Relaxed structures: KSrRhH6

One point defect at a time was put into KSrRhH6: H vacancy; Rh vacancy; H interstitial. The perfect cell has 36 atoms. Its lattice was held, and the atoms relaxed.

A neutral H vacancy in KSrRhH6 (F-43m), 36-atom cell, spin-polarized, relaxed in r2SCAN:
{"group": "Cmm2", "cell": {"a": 10.934, "b": 10.934, "c": 7.732}, "sites": [["H", "2a", 0, 0, 0.0354], ["H", "2a", 0, 0, 0.4652], ["H", "2b", 0, 0.5, 0.0339], ["H", "4c", 0.25, 0.25, 0.5339], ["H", "4c", 0.25, 0.25, 0.9638], ["H", "8f", 0.1075, 0.3917, 0.2546], ["H", "8f", 0.1077, 0.1072, 0.2491], ["H", "8f", 0.1417, 0.3569, 0.7485], ["H", "8f", 0.1431, 0.1419, 0.7494], ["K", "4d", 0.2491, 0.5, 0.4998], ["K", "4e", 0, 0.2504, 0.0004], ["Rh", "2a", 0, 0, 0.2496], ["Rh", "2b", 0, 0.5, 0.2481], ["Rh", "4c", 0.25, 0.25, 0.7488], ["Sr", "4d", 0.248, 0.5, 0.0014], ["Sr", "4e", 0, 0.2447, 0.4992]]}

A neutral H vacancy in KSrRhH6 (F-43m), 36-atom cell, spin-polarized, relaxed in PBEsol:
{"group": "Cmm2", "cell": {"a": 10.84, "b": 10.84, "c": 7.665}, "sites": [["H", "2a", 0, 0, 0.0338], ["H", "2a", 0, 0, 0.4675], ["H", "2b", 0, 0.5, 0.0319], ["H", "4c", 0.25, 0.25, 0.5322], ["H", "4c", 0.25, 0.25, 0.9659], ["H", "8f", 0.1084, 0.3907, 0.2532], ["H", "8f", 0.1087, 0.1081, 0.2496], ["H", "8f", 0.1407, 0.3578, 0.7491], ["H", "8f", 0.1422, 0.1409, 0.7496], ["K", "4d", 0.2484, 0.5, 0.4998], ["K", "4e", 0, 0.2501, 0.0005], ["Rh", "2a", 0, 0, 0.2502], ["Rh", "2b", 0, 0.5, 0.247], ["Rh", "4c", 0.25, 0.25, 0.749], ["Sr", "4d", 0.2483, 0.5, 0.0014], ["Sr", "4e", 0, 0.2452, 0.4995]]}

A neutral Rh vacancy in KSrRhH6 (F-43m), 36-atom cell, spin-polarized, relaxed in r2SCAN (doubtful: the result may have an error that comes from the set-up or the analysis):
35
Lattice="0 -7.7318 0 -7.7318 0 0 0 0 -7.7318" pbc="T T T"
K -0.305 -0.048 -7.717
Sr -7.703 -4.034 -7.529
Sr -4.179 -7.456 -7.406
H -5.921 -1.905 -7.359
H -2.076 -5.743 -7.341
H -2.046 -7.448 -5.669
Rh -2.024 -5.776 -5.678
H -0.337 -5.786 -5.739
H -2.014 -4.1 -5.692
H -5.883 -3.599 -5.707
H -7.591 -1.934 -5.706
Rh -5.911 -1.921 -5.683
H -4.24 -1.904 -5.666
H -5.915 -0.234 -5.673
H -3.697 -5.755 -5.624
H -1.92 -1.8 -4.172
Sr -7.605 -7.504 -3.981
H -1.98 -5.819 -4.014
H -5.9 -1.933 -4.001
Sr -4.019 -4.036 -3.844
K -0.123 -3.857 -3.743
H -5.862 -5.778 -3.506
K -3.862 -0.069 -3.525
H -1.994 -2.045 -3.447
H -2.167 -3.582 -2.128
H -7.608 -5.797 -1.866
H -5.949 -7.455 -1.812
Rh -5.938 -5.778 -1.819
H -4.28 -5.765 -1.765
H -5.918 -4.099 -1.82
H -0.534 -2.032 -1.812
H -7.507 -1.934 -1.838
H -2.652 -0.844 -1.141
H -5.983 -5.768 -0.14
K -3.801 -3.596 -0.067

A neutral Rh vacancy in KSrRhH6 (F-43m), 36-atom cell, spin-polarized, relaxed in PBEsol (doubtful: the result may have an error that comes from the set-up or the analysis):
35
Lattice="0 -7.665 0 -7.665 0 0 0 0 -7.665" pbc="T T T"
Sr -7.632 -3.972 -7.493
Sr -4.139 -7.378 -7.355
H -2.055 -5.679 -7.306
H -5.871 -1.867 -7.325
H -0.313 -5.719 -5.713
H -1.987 -4.029 -5.666
H -5.818 -3.56 -5.676
H -7.531 -1.899 -5.661
H -2.022 -7.376 -5.618
H -3.669 -5.683 -5.585
Rh -1.997 -5.704 -5.642
Rh -5.852 -1.883 -5.648
H -4.18 -1.864 -5.629
H -5.854 -0.2 -5.642
Sr -7.533 -7.43 -3.964
H -1.95 -5.728 -3.976
H -5.84 -1.896 -3.966
H -1.988 -1.911 -3.958
Sr -3.971 -3.967 -3.833
K -0.096 -3.802 -3.735
H -5.788 -5.715 -3.51
K -3.803 -0.061 -3.5
H -2.059 -2.265 -3.23
H -2.073 -3.527 -2.077
H -7.539 -5.723 -1.874
H -5.888 -7.384 -1.81
Rh -5.869 -5.707 -1.825
H -4.208 -5.688 -1.767
H -5.846 -4.028 -1.829
H -7.537 -1.981 -1.783
H -0.646 -2.163 -1.747
H -2.644 -0.892 -1.133
H -5.919 -5.693 -0.148
K -3.761 -3.529 -0.079
K -0.31 -0.047 -0.016

A neutral H interstitial in KSrRhH6 (F-43m), 36-atom cell, spin-polarized, relaxed in r2SCAN:
{"group": "Cmm2", "cell": {"a": 10.934, "b": 10.934, "c": 7.732}, "sites": [["H", "2a", 0, 0, 0.0262], ["H", "2a", 0, 0, 0.5053], ["H", "2a", 0, 0, 0.6122], ["H", "2b", 0, 0.5, 0.0319], ["H", "2b", 0, 0.5, 0.4618], ["H", "4c", 0.25, 0.25, 0.5296], ["H", "4c", 0.25, 0.25, 0.9596], ["H", "8f", 0.1076, 0.3927, 0.2455], ["H", "8f", 0.1077, 0.1084, 0.2484], ["H", "8f", 0.142, 0.143, 0.7449], ["H", "8f", 0.143, 0.358, 0.7453], ["K", "4d", 0.2497, 0.5, 0.4958], ["K", "4e", 0, 0.2498, 0.9962], ["Rh", "2a", 0, 0, 0.2427], ["Rh", "2b", 0, 0.5, 0.2462], ["Rh", "4c", 0.25, 0.25, 0.7447], ["Sr", "4d", 0.2477, 0, 0.996], ["Sr", "4e", 0, 0.2549, 0.4969]]}

A neutral H interstitial in KSrRhH6 (F-43m), 36-atom cell, spin-polarized, relaxed in PBEsol:
{"group": "Cmm2", "cell": {"a": 10.84, "b": 10.84, "c": 7.665}, "sites": [["H", "2a", 0, 0, 0.0283], ["H", "2a", 0, 0, 0.4958], ["H", "2a", 0, 0, 0.61], ["H", "2b", 0, 0.5, 0.03], ["H", "2b", 0, 0.5, 0.4637], ["H", "4c", 0.25, 0.25, 0.5281], ["H", "4c", 0.25, 0.25, 0.9621], ["H", "8f", 0.1085, 0.1092, 0.2482], ["H", "8f", 0.1085, 0.3917, 0.2457], ["H", "8f", 0.1408, 0.1417, 0.7449], ["H", "8f", 0.142, 0.3589, 0.7457], ["K", "4d", 0.2495, 0.5, 0.4962], ["K", "4e", 0, 0.2497, 0.9965], ["Rh", "2a", 0, 0, 0.2448], ["Rh", "2b", 0, 0.5, 0.2463], ["Rh", "4c", 0.25, 0.25, 0.7451], ["Sr", "4d", 0.2486, 0, 0.9956], ["Sr", "4e", 0, 0.2541, 0.4982]]}
